Relaxed crystal structures

CaYTi2O6 (Pc), relaxed in r2SCAN+U:
{"group": "Pc", "cell": {"a": 5.351, "b": 5.531, "c": 9.344, "beta": 124.41}, "sites": [["Ca", "2a", 0, 0.1986, 0], ["Y", "2a", 0.4732, 0.3139, 0.4991], ["Ti", "2a", 0.2382, 0.2454, 0.7498], ["Ti", "2a", 0.7368, 0.2457, 0.2486], ["O", "2a", 0.1107, 0.0489, 0.3051], ["O", "2a", 0.3872, 0.4652, 0.1973], ["O", "2a", 0.4917, 0.0532, 0.6948], ["O", "2a", 0.5712, 0.2847, 0.9922], ["O", "2a", 0.8877, 0.2179, 0.506], ["O", "2a", 0.9934, 0.4589, 0.7978]]}

YTiO3 (R-3), relaxed in r2SCAN+U:
{"group": "R-3", "cell": {"a": 5.498, "c": 14.403}, "sites": [["Y", "6c", 0, 0, 0.3625], ["Ti", "6c", 0, 0, 0.1527], ["O", "18f", 0.3103, 0.0237, 0.2445]]}

YTi7O12 (C2/c), relaxed in r2SCAN+U:
{"group": "I2/a", "cell": {"a": 9.667, "b": 9.723, "c": 9.783, "beta": 90.77}, "sites": [["Y", "4d", 0.25, 0.25, 0.75], ["Ti", "4c", 0.75, 0.25, 0.75], ["Ti", "8f", 0.9665, 0.0026, 0.2381], ["Ti", "8f", -0.003, 0.2589, 0.969], ["Ti", "4e", 0.25, 0.9631, 0], ["Ti", "4e", 0.25, 0.473, 0], ["O", "8f", 0.4089, 0.1457, 0.3804], ["O", "8f", 0.3839, 0.4046, 0.1436], ["O", "8f", 0.1475, 0.3837, 0.4054], ["O", "8f", 0.1067, 0.847, 0.8778], ["O", "8f", 0.1177, 0.6144, 0.6496], ["O", "8f", 0.3404, 0.6196, 0.8849]]}

YTi15O24 (R-3), relaxed in r2SCAN+U:
{"group": "R-3", "cell": {"a": 13.693, "c": 8.318}, "sites": [["Y", "3b", 0, 0, 0.5], ["Ti", "9d", 0.5, 0, 0.5], ["Ti", "18f", 0.1034, 0.1786, 0.1413], ["Ti", "18f", 0.7655, 0.0037, 0.467], ["O", "18f", 0.9016, 0.069, 0.6235], ["O", "18f", 0.5035, 0.2675, 0.2216], ["O", "18f", 0.3431, 0.1926, 0.9285], ["O", "18f", 0.2712, 0.2736, 0.2375]]}

Ti2O3 (Ia-3), relaxed in r2SCANh:
{"group": "Ia-3", "cell": {"a": 9.545}, "sites": [["Ti", "8b", 0.25, 0.25, 0.25], ["Ti", "24d", 0.9685, 0, 0.25], ["O", "48e", 0.3908, 0.1558, 0.3799]]}

YTi15O24 (P1), relaxed in r2SCAN+U:
{"group": "P1", "cell": {"a": 8.31, "b": 8.357, "c": 8.372, "alpha": 108.98, "beta": 109.7, "gamma": 109.03}, "sites": [["Y", "1a", 0, 0, 0], ["Ti", "1a", 0.0308, 0.2592, 0.7184], ["Ti", "1a", 0.0308, 0.7469, 0.2191], ["Ti", "1a", 0.0606, 0.5675, 0.5027], ["Ti", "1a", 0.2472, 0.2868, 0.4774], ["Ti", "1a", 0.2816, 0.0357, 0.7472], ["Ti", "1a", 0.2865, 0.5383, 0.2573], ["Ti", "1a", 0.3164, 0.778, 0.031], ["Ti", "1a", 0.5003, 0.5, 0.0023], ["Ti", "1a", 0.5232, 0.8126, 0.7828], ["Ti", "1a", 0.5374, 0.316, 0.2913], ["Ti", "1a", 0.5642, 0.0659, 0.504], ["Ti", "1a", 0.7424, 0.2849, 0.9738], ["Ti", "1a", 0.7774, 0.5254, 0.7501], ["Ti", "1a", 0.7775, 0.033, 0.2544], ["Ti", "1a", 0.813, 0.7813, 0.5282], ["O", "1a", 0.0088, 0.4861, 0.2156], ["O", "1a", 0.0222, 0.9998, 0.2765], ["O", "1a", 0.0393, 0.8027, 0.4763], ["O", "1a", 0.0424, 0.7457, 0.9727], ["O", "1a", 0.0601, 0.0495, 0.7813], ["O", "1a", 0.2375, 0.4945, 0.9819], ["O", "1a", 0.2614, 0.2817, 0.2264], ["O", "1a", 0.2664, 0.7996, 0.793], ["O", "1a", 0.2981, 0.2786, 0.7172], ["O", "1a", 0.3221, 0.574, 0.5297], ["O", "1a", 0.3216, 0.802, 0.2934], ["O", "1a", 0.4992, 0.0217, 0.7029], ["O", "1a", 0.5152, 0.2938, 0.5323], ["O", "1a", 0.5166, 0.2579, 0.0216], ["O", "1a", 0.5384, 0.0693, 0.2371], ["O", "1a", 0.5578, 0.5765, 0.2875], ["O", "1a", 0.5609, 0.766, 0.0221], ["O", "1a", 0.7227, 0.7484, 0.7195], ["O", "1a", 0.744, 0.5492, 0.9927], ["O", "1a", 0.7641, 0.9913, 0.4813], ["O", "1a", 0.7708, 0.0706, 0.0198], ["O", "1a", 0.8212, 0.5193, 0.5177], ["O", "1a", 0.8309, 0.3067, 0.7775], ["O", "1a", 0.9996, 0.2977, 0.4802]]}

YTi15O24 (Cm), relaxed in r2SCAN+U:
{"group": "Cm", "cell": {"a": 12.133, "b": 7.854, "c": 9.699, "beta": 90.23}, "sites": [["Y", "2a", 0, 0, 0], ["Ti", "2a", 0.003, 0, 0.6982], ["Ti", "2a", 0.2542, 0, 0.7067], ["Ti", "2a", 0.2575, 0, 0.0056], ["Ti", "2a", 0.5013, 0, 0.0115], ["Ti", "2a", 0.5024, 0, 0.7118], ["Ti", "2a", 0.7443, 0, 0.0079], ["Ti", "2a", 0.7521, 0, 0.7048], ["Ti", "4b", 0.1257, 0.2482, 0.508], ["Ti", "4b", 0.1298, 0.2524, 0.2121], ["Ti", "4b", 0.3733, 0.2488, 0.212], ["Ti", "4b", 0.3784, 0.25, 0.5082], ["O", "2a", 0.1288, 0, 0.55], ["O", "2a", 0.133, 0, 0.8463], ["O", "2a", 0.1369, 0, 0.1612], ["O", "2a", 0.3738, 0, 0.1642], ["O", "2a", 0.3754, 0, 0.8618], ["O", "2a", 0.3845, 0, 0.5581], ["O", "2a", 0.6206, 0, 0.8584], ["O", "2a", 0.6263, 0, 0.165], ["O", "2a", 0.6262, 0, 0.5603], ["O", "2a", 0.8653, 0, 0.8459], ["O", "2a", 0.8706, 0, 0.1703], ["O", "2a", 0.8717, 0, 0.552], ["O", "4b", 0.0014, 0.2623, 0.362], ["O", "4b", 0.0006, 0.2633, 0.0666], ["O", "4b", 0.002, 0.2438, 0.661], ["O", "4b", 0.2508, 0.2486, 0.3594], ["O", "4b", 0.2506, 0.257, 0.0551], ["O", "4b", 0.2523, 0.2429, 0.6564]]}
